Relaxed crystal structures

Cs2AgIrCl6 (Fm-3m), relaxed in PBE:
{"group": "Fm-3m", "cell": {"a": 10.34}, "sites": [["Cs", "8c", 0.25, 0.25, 0.25], ["Ir", "4a", 0, 0, 0], ["Ag", "4b", 0.5, 0.5, 0.5], ["Cl", "24e", 0.2316, 0, 0]]}

Cs2PtI2Cl4 (I4/mmm), relaxed in PBE:
{"group": "I4/mmm", "cell": {"a": 8.061, "c": 10.22}, "sites": [["Cs", "4d", 0, 0.5, 0.25], ["Pt", "2a", 0, 0, 0], ["Cl", "8h", 0.2069, 0.2069, 0], ["I", "4e", 0, 0, 0.2651]]}

Cs2PdCl4 (P4/mmm), relaxed in PBE:
{"group": "P4/mmm", "cell": {"a": 7.618, "c": 4.751}, "sites": [["Cs", "2e", 0, 0.5, 0.5], ["Pd", "1a", 0, 0, 0], ["Cl", "4j", 0.2166, 0.2166, 0]]}
